Relaxed surfaces of FeBrW4N70 (P1)

Miller indices refer to the conventional cell with roughly a = 9.2 Å, b = 19.1 Å, c = 7.2 Å, alpha = 89.9°, beta = 89.4°, gamma = 120.5°. A slab's termination, or an adsorbate's site, needn't be the most stable one. Unless it was free, the lattice is the bulk crystal's, which may come from another functional.

A (010) slab (2 Br, 2 Fe, 140 N and 8 W atoms), relaxed in r2SCAN+rVV10 with the first 74 atoms held:
152
Lattice="7.167 0 0 0.4197 18.5159 0 0 0 31.4519" pbc="T T F"
N 1.588 8.717 11.748
N 1.798 17.975 11.748
N 5.234 0.546 11.792
N 5.444 9.804 11.792
N 1.601 2.809 11.881
N 1.811 12.067 11.881
N 1.636 5.598 12.319
N 1.846 14.856 12.319
N 4.305 0.425 12.438
N 4.515 9.683 12.438
N 2.693 6.046 12.68
N 2.903 15.304 12.68
W 0.369 4.125 12.794
W 0.579 13.383 12.794
N 1.581 9.058 12.884
N 1.791 18.316 12.884
N 3.675 6.538 12.993
N 3.885 15.796 12.993
N 6.356 2.67 13.527
N 6.566 11.928 13.527
N 6.426 5.509 13.746
N 6.636 14.767 13.746
N 1.421 0.092 13.993
N 1.631 9.35 13.993
N 6.483 6.625 14.139
N 6.693 15.882 14.139
N 6.285 1.904 14.421
N 1.508 3.829 14.428
N 6.494 11.162 14.421
N 1.717 13.087 14.428
N 6.461 7.692 14.568
N 6.671 16.95 14.568
N 2.516 3.222 14.678
N 2.726 12.48 14.678
N 3.462 2.654 14.966
N 3.672 11.912 14.966
N 6.196 1.122 15.266
N 6.406 10.38 15.266
Fe 0.624 8.943 15.816
Fe 0.834 18.201 15.816
N 1.726 7.201 16.02
N 1.936 16.459 16.02
N 4.402 5.383 16.193
N 4.612 14.641 16.193
N 5.298 4.719 16.43
N 5.507 13.977 16.43
N 6.239 3.986 16.612
N 1.562 6.22 16.624
N 6.449 13.244 16.612
N 1.772 15.478 16.624
N 1.226 1.104 16.821
N 1.435 10.362 16.821
N 1.474 5.222 17.231
N 1.684 14.48 17.231
N 1.101 2.16 17.251
N 1.311 11.418 17.251
N 6.742 8.323 17.561
N 6.952 17.581 17.561
W 0.356 3.781 18.15
W 0.566 13.039 18.15
N 4.288 1.326 18.38
N 4.497 10.584 18.38
N 5.225 1.92 18.653
N 3.687 7.316 18.732
N 6.806 8.384 18.706
N 5.435 11.178 18.653
N 3.896 16.574 18.732
N 7.016 17.642 18.706
N 6.203 2.535 18.985
N 6.413 11.793 18.985
N 6.537 5.273 19.08
N 6.747 14.531 19.08
N 2.836 7.218 19.483
N 3.046 16.476 19.483
N 1.541 2.255 7.34
N 1.751 11.513 7.34
N 4.097 0.565 8.006
N 4.307 9.823 8.006
N 5.119 0.155 8.287
N 1.415 1.622 8.27
N 5.329 9.413 8.287
N 1.625 10.88 8.27
N 6.423 8.967 8.523
N 6.633 18.225 8.523
N 6.17 3.219 9.036
N 6.379 12.477 9.036
N 1.655 5.044 9.122
N 1.865 14.302 9.122
N 1.592 6.174 9.201
N 1.801 15.432 9.201
N 1.323 0.967 9.284
N 1.573 7.38 9.251
N 1.532 10.225 9.284
N 1.783 16.638 9.251
N 4.46 6.311 9.95
N 4.669 15.569 9.95
N 6.348 3.666 10.063
W 0.484 8.793 10.075
N 6.558 12.924 10.063
W 0.694 18.051 10.075
N 5.419 6.814 10.302
N 5.629 16.072 10.302
N 3.631 2.922 10.715
N 6.441 7.303 10.709
N 3.841 12.18 10.715
N 6.651 16.561 10.709
N 6.212 0.729 11.109
N 6.498 4.18 11.142
N 6.422 9.987 11.109
N 6.708 13.438 11.142
N 2.648 2.91 11.293
N 2.857 12.168 11.293
Br 2.078 3.68 19.903
N 6.81 8.488 19.886
Br 2.288 12.938 19.903
N 7.02 17.746 19.886
N 5.705 5.238 19.957
N 5.915 14.496 19.957
N 1.943 7.058 20.277
N 2.153 16.316 20.277
N 1.905 0.435 20.841
N 4.923 5.287 20.784
N 2.115 9.693 20.841
N 5.133 14.545 20.784
N 2.99 0.832 21.176
N 3.2 10.09 21.176
N 4.009 1.258 21.456
W 0.882 8.235 21.476
N 4.219 10.516 21.456
W 1.092 17.493 21.476
N 6.792 1.612 22.308
N 6.712 2.742 22.274
N 7.015 6.8 22.259
N 7.002 10.87 22.308
N 6.922 12 22.274
N 7.225 16.058 22.259
N 6.84 0.405 22.381
N 7.05 9.663 22.381
N 2.173 7.958 22.943
N 2.383 17.216 22.943
N 6.886 6.055 23.199
N 3.314 7.729 23.243
N 7.096 15.313 23.199
N 3.524 16.987 23.243
N 2.683 3.541 23.437
N 2.707 4.632 23.37
N 2.893 12.799 23.437
N 2.917 13.89 23.37
N 4.369 7.496 23.6
N 4.579 16.754 23.6
N 6.72 5.347 24.067
N 6.93 14.605 24.067

A (1-20) slab (2 Br, 2 Fe, 140 N and 8 W atoms, net moment 5.8 μB), relaxed in r2SCAN+rVV10 with the first 74 atoms held:
152
Lattice="7.167 0 0 -0.6016 18.8454 0 0 0 31.1813" pbc="T T F"
N 5.573 15.009 11.573
N 1.377 4.232 11.948
N 1.195 0.703 11.965
N 5.039 1.8 11.966
N 4.514 11.492 12.075
N 0.69 10.549 12.158
N 0.724 13.679 12.194
N 1.158 7 12.408
N 0.817 16.412 12.446
N 4.104 1.744 12.61
N 3.619 11.401 12.774
N 1.878 16.861 12.804
W 0.089 5.399 12.907
N 2.053 7.635 12.909
N 1.256 1.297 13.015
N 2.874 17.341 13.083
W -0.414 14.999 13.202
N 2.903 8.259 13.338
N 0.779 10.636 13.322
N 6.259 3.945 13.763
N 6.024 6.697 13.858
N 1.352 1.834 14.008
N 5.643 13.521 14
N 5.717 16.44 14.013
N 5.59 17.637 14.055
N 5.44 18.759 14.132
N 6.023 7.797 14.301
N 1.336 5.268 14.47
N 0.943 10.727 14.471
N 2.429 4.802 14.661
N 0.853 14.752 14.73
N 5.959 8.843 14.768
N 5.7 12.664 14.814
N 6.211 3.475 14.881
N 3.454 4.368 14.898
N 1.91 14.226 14.963
N 2.891 13.723 15.259
N 5.678 11.796 15.569
N 0.881 17.723 15.612
N 6.141 3.006 15.907
Fe -0.159 10.115 16.115
N 3.364 1.456 16.287
N 3.714 7.084 16.408
N 3.647 16.556 16.466
N 0.81 17.206 16.617
N 4.651 6.571 16.813
N 4.612 16.026 16.756
N 2.485 1.404 16.936
N 0.652 8.574 16.92
N 5.639 15.452 17.009
N 5.63 5.995 17.208
N 0.848 11.553 17.308
N 6.313 0.182 17.381
N 5.622 9.949 17.644
N 0.798 12.673 17.553
N 0.527 7.71 17.665
N 0.779 16.684 17.707
Br 1.494 4.654 17.795
N 0.805 13.839 17.767
N 3.731 12.785 18.312
N 6.395 0.65 18.41
W -0.301 15.296 18.591
W 6.949 6.172 18.698
N 5.711 10.346 18.726
N 4.66 13.305 18.714
N 4.32 3.161 18.864
N 2.888 9.519 19.145
N 5.117 3.911 19.184
N 5.647 13.82 19.181
N 3.101 18.738 19.202
N 6.43 1.154 19.505
N 5.64 16.548 19.534
N 5.964 4.664 19.602
N 5.666 7.447 19.582
N 4.945 11.53 7.149
N 1.196 3.008 7.291
N 2.692 5.989 7.887
N 6.042 7.282 7.861
N 5.209 10.846 8.022
N 4.001 1.872 8.229
N 1.165 2.602 8.348
Fe -0.197 14.393 8.277
N 0.672 16.066 8.432
N 5.004 1.403 8.493
N 6.07 0.892 8.726
N 1.995 5.647 8.657
N 0.417 12.814 8.804
N 5.431 10.082 8.935
N 0.618 17.116 8.925
N 6.031 4.466 9.122
N 5.342 14.593 9.279
N 0.62 18.195 9.394
N 1.151 2.187 9.487
Br 1.356 8.941 9.516
N 0.278 11.883 9.49
N 3.477 17.177 10.001
N 6.146 4.896 10.164
W 0.115 0.737 10.332
N 5.48 14.783 10.431
N 4.442 17.624 10.413
W 6.734 10.369 10.455
N 4.085 7.334 10.603
N 3.455 4.123 10.882
N 4.881 8.091 10.906
N 2.69 13.769 10.921
N 5.471 18.049 10.874
N 6.022 1.941 11.28
N 6.211 5.37 11.271
N 5.739 8.841 11.302
N 5.452 11.657 11.334
N 2.454 4.21 11.417
N 1.738 13.748 11.549
N 2.085 18.785 19.721
N 1.94 9.569 19.774
N 5.728 10.758 19.835
N 4.569 16.326 20.048
N 0.769 15.324 20.218
N 0.937 6.443 20.272
N 1.006 18.745 20.255
N 4.752 7.335 20.361
N 0.927 9.545 20.422
N 1.626 2.628 20.58
N 3.574 16.16 20.568
N 0.861 12.254 20.76
N 2.25 3.544 21.049
W 0.362 1.255 21.123
N 3.88 7.337 21.097
N 1.943 12.677 21.076
N 2.958 13.119 21.35
N 0.835 15.846 21.303
N 2.919 4.384 21.432
N 0.992 6.849 21.4
W -0.273 10.726 21.482
N 6.35 2.589 21.995
N 5.638 18.55 21.959
N 6.304 3.743 22.345
N 5.906 9.301 22.321
N 5.795 12.124 22.318
N 5.731 13.328 22.336
N 0.943 16.305 22.334
N 5.622 14.456 22.386
N 1.105 7.215 22.472
N 5.016 17.843 22.53
N 6.186 4.813 22.716
N 1.303 0.923 22.837
N 1.027 10.629 22.968
N 2.123 10.208 23.236
N 5.762 8.587 23.286
N 2.183 0.301 23.375
N 3.148 9.832 23.553
N 2.404 18.605 23.945
N 5.583 7.901 24.167

A (1-20) slab (2 Br, 2 Fe, 140 N and 8 W atoms, net moment 5.3 μB), relaxed in r2SCAN+rVV10 with the first 74 atoms held:
152
Lattice="7.167 0 0 -0.6016 18.8454 0 0 0 31.1813" pbc="T T F"
N 5.573 15.009 11.573
N 1.377 4.232 11.948
N 1.195 0.703 11.965
N 5.039 1.8 11.966
N 4.514 11.492 12.075
N 0.69 10.549 12.158
N 0.724 13.679 12.194
N 1.158 7 12.408
N 0.817 16.412 12.446
N 4.104 1.744 12.61
N 3.619 11.401 12.774
N 1.878 16.861 12.804
W 0.089 5.399 12.907
N 2.053 7.635 12.909
N 1.256 1.297 13.015
N 2.874 17.341 13.083
W -0.414 14.999 13.202
N 2.903 8.259 13.338
N 0.779 10.636 13.322
N 6.259 3.945 13.763
N 6.024 6.697 13.858
N 1.352 1.834 14.008
N 5.643 13.521 14
N 5.717 16.44 14.013
N 5.59 17.637 14.055
N 5.44 18.759 14.132
N 6.023 7.797 14.301
N 1.336 5.268 14.47
N 0.943 10.727 14.471
N 2.429 4.802 14.661
N 0.853 14.752 14.73
N 5.959 8.843 14.768
N 5.7 12.664 14.814
N 6.211 3.475 14.881
N 3.454 4.368 14.898
N 1.91 14.226 14.963
N 2.891 13.723 15.259
N 5.678 11.796 15.569
N 0.881 17.723 15.612
N 6.141 3.006 15.907
Fe -0.159 10.115 16.115
N 3.364 1.456 16.287
N 3.714 7.084 16.408
N 3.647 16.556 16.466
N 0.81 17.206 16.617
N 4.651 6.571 16.813
N 4.612 16.026 16.756
N 2.485 1.404 16.936
N 0.652 8.574 16.92
N 5.639 15.452 17.009
N 5.63 5.995 17.208
N 0.848 11.553 17.308
N 6.313 0.182 17.381
N 5.622 9.949 17.644
N 0.798 12.673 17.553
N 0.527 7.71 17.665
N 0.779 16.684 17.707
Br 1.494 4.654 17.795
N 0.805 13.839 17.767
N 3.731 12.785 18.312
N 6.395 0.65 18.41
W -0.301 15.296 18.591
W 6.949 6.172 18.698
N 5.711 10.346 18.726
N 4.66 13.305 18.714
N 4.32 3.161 18.864
N 2.888 9.519 19.145
N 5.117 3.911 19.184
N 5.647 13.82 19.181
N 3.101 18.738 19.202
N 6.43 1.154 19.505
N 5.64 16.548 19.534
N 5.964 4.664 19.602
N 5.666 7.447 19.582
N 4.885 11.401 7.121
N 1.2 3.004 7.282
N 2.683 5.987 7.888
N 6.043 7.264 7.857
N 5.172 10.76 8.017
N 3.996 1.867 8.224
N 1.166 2.601 8.339
Fe -0.129 14.412 8.283
N 0.715 16.104 8.373
N 5 1.402 8.49
N 6.067 0.89 8.72
N 1.989 5.647 8.661
N 0.387 12.803 8.801
N 0.647 17.145 8.885
N 5.415 10.033 8.955
N 6.034 4.465 9.122
N 5.394 14.625 9.269
N 0.632 18.21 9.375
N 1.151 2.19 9.48
Br 1.356 8.935 9.526
N 0.255 11.864 9.478
N 3.494 17.171 10.001
N 6.147 4.894 10.165
W 0.115 0.747 10.329
N 5.507 14.797 10.424
N 4.459 17.62 10.411
W 6.723 10.354 10.455
N 4.085 7.328 10.62
N 3.456 4.123 10.885
N 4.88 8.083 10.929
N 2.686 13.759 10.914
N 5.487 18.047 10.873
N 6.022 1.939 11.283
N 6.21 5.368 11.271
N 5.737 8.834 11.33
N 5.451 11.654 11.332
N 2.455 4.21 11.419
N 1.736 13.742 11.546
N 2.088 18.796 19.725
N 1.94 9.566 19.775
N 5.73 10.757 19.834
N 4.57 16.33 20.051
N 0.773 15.323 20.219
N 0.93 6.437 20.276
N 1.011 18.769 20.262
N 4.751 7.34 20.36
N 0.929 9.538 20.424
N 1.598 2.659 20.582
N 3.576 16.169 20.577
N 0.874 12.249 20.757
W 0.357 1.266 21.123
N 2.252 3.552 21.052
N 3.878 7.34 21.094
N 1.952 12.678 21.079
N 0.839 15.849 21.301
N 2.941 4.376 21.437
N 0.988 6.839 21.406
N 2.964 13.126 21.355
W -0.267 10.729 21.484
N 6.328 2.582 21.998
N 5.651 18.541 21.964
N 5.902 9.303 22.321
N 5.802 12.131 22.313
N 5.736 13.334 22.332
N 0.949 16.313 22.33
N 6.279 3.735 22.352
N 5.626 14.462 22.384
N 1.104 7.201 22.478
N 5.043 17.826 22.541
N 6.16 4.805 22.724
N 1.305 0.947 22.836
N 1.026 10.625 22.973
N 2.126 10.217 23.247
N 5.768 8.602 23.297
N 2.198 0.327 23.356
N 3.153 9.849 23.568
N 2.432 18.634 23.908
N 5.596 7.924 24.187

A (100) slab (2 Br, 2 Fe, 140 N and 8 W atoms, net moment 2 μB), relaxed in r2SCAN+rVV10 with the first 69 atoms held:
152
Lattice="7.167 0 0 -0.1819 19.4976 0 0 0 30.5089" pbc="T T F"
N 4.056 5.39 11.579
N 6.634 1.033 11.724
N 3.703 15.408 11.829
N 5.326 11.523 12.015
W 0.384 9.566 12.083
N 5.64 1.539 12.184
N 6.813 4.898 12.324
W 0.511 19.065 12.279
N 4.43 12.066 12.465
N 6.511 14.466 12.487
N 4.706 2.054 12.575
Br 2.096 7.991 12.884
N 1.502 11.09 12.856
N 1.797 0.953 13.111
N 1.616 17.589 13.07
N 1.858 2.158 13.169
N 1.954 3.284 13.246
N 6.743 5.515 13.269
N 1.59 12.121 13.405
N 6.489 14.64 13.624
N 6.565 9.525 13.841
N 6.458 18.774 13.842
N 1.754 13.141 13.941
N 1.609 16.786 13.942
N 5.472 18.105 14.027
N 5.718 8.769 14.255
N 4.543 17.487 14.252
N 4.921 8.099 14.717
N 3.966 5.008 14.783
N 1.659 15.98 14.758
N 6.644 2.363 14.936
N 3.087 5.529 15.173
Fe 0.652 14.204 15.336
N 3.715 10.865 15.422
N 4.077 0.719 15.574
N 2.864 10.17 15.721
N 6.77 12.386 15.693
N 3.081 0.226 15.831
N 6.793 1.699 15.843
N 1.97 9.407 15.99
N 1.839 19.182 16.02
N 6.834 11.432 16.327
N 6.434 15.409 16.293
N 6.915 5.253 16.444
N 6.522 16.535 16.535
N 2.084 3.061 16.602
N 6.996 6.373 16.598
N 6.594 17.694 16.739
N 6.92 1.023 16.833
N 7.032 7.568 16.756
N 6.835 10.47 17.02
N 1.463 14.062 17.07
N 3.7 16.448 17.458
N 2.013 3.635 17.576
W 0.9 8.974 17.61
W 0.607 19.066 17.618
N 4.304 6.638 17.661
N 3.285 7.11 17.849
N 2.754 16.985 17.8
N 4.85 3.16 18.044
N 2.188 7.539 18.085
N 4.525 12.833 18.055
N 1.339 14.23 18.198
N 1.745 17.509 18.196
N 2.056 0.728 18.643
N 5.815 3.121 18.648
N 1.982 4.278 18.6
N 2.148 10.225 18.555
N 5.463 12.902 18.705
N 6.449 7.316 7.206
N 3.921 14.151 7.35
N 3.768 5.543 7.49
N 2.841 4.934 7.75
N 5.823 10.931 7.652
N 2.843 14.222 7.721
N 1.862 4.271 7.985
N 6.644 6.447 7.965
N 1.684 14.336 8.029
Fe 6.236 9.085 8.086
N 6.179 11.898 8.211
N 5.938 16.495 8.164
N 6.616 0.433 8.496
N 1.761 18.001 8.553
N 6.704 1.554 8.67
N 6.479 12.891 8.74
N 6.725 2.749 8.822
N 6.787 5.61 8.774
N 6.531 15.763 8.752
N 0.607 9.266 9.095
N 3.912 1.676 9.537
N 4.9 8.401 9.5
W 0.698 4.134 9.634
N 3.397 11.406 9.63
W 0.518 14.273 9.641
N 1.635 18.488 9.567
N 2.946 2.187 9.86
N 2.552 12.106 9.961
N 1.91 2.668 10.236
N 0.873 9.463 10.215
N 4.333 17.98 10.308
N 1.663 12.792 10.389
N 1.994 5.44 10.463
N 5.517 8.238 10.48
N 1.718 15.581 10.586
N 1.555 19.046 10.635
N 5.352 17.915 10.811
N 3.057 5.378 11.027
N 2.738 15.446 11.22
N 6.852 4.244 11.304
N 6.506 14.273 11.323
N 6.442 17.799 11.31
N 6.141 8.12 11.471
N 6.236 10.955 11.453
N 3.233 10.131 19.067
N 3.105 0.671 19.227
N 6.833 3.027 19.283
N 7.067 8.915 19.288
N 6.685 19.044 19.253
N 6.466 12.919 19.37
N 6.428 15.678 19.442
N 4.251 10.093 19.573
N 6.872 5.743 19.71
N 4.083 0.685 19.81
N 5.531 16.257 20.002
W 0.584 14.28 20.092
N 5.931 6.292 20.222
N 6.829 0.083 20.334
W 0.929 4.236 20.268
N 6.986 9.567 20.306
N 4.67 16.839 20.472
N 5.04 6.845 20.668
N 1.703 15.768 20.698
Br 2.244 12.647 20.895
N 1.731 16.927 21.01
N 1.982 2.804 21.061
N 2.054 5.63 21.08
N 2.069 6.835 21.14
N 2.128 7.965 21.225
N 6.875 10.136 21.278
N 1.815 18.02 21.314
N 6.735 0.56 21.359
N 6.774 14.209 21.795
N 6.895 4.039 21.855
N 2.044 2.177 22.097
N 5.793 3.614 22.092
N 4.761 3.222 22.365
N 6.015 13.458 22.357
N 5.3 12.793 22.941
N 2.142 1.566 23.043
N 3.799 9.937 22.989
N 6.901 6.807 23.125
N 4.514 9.212 23.387
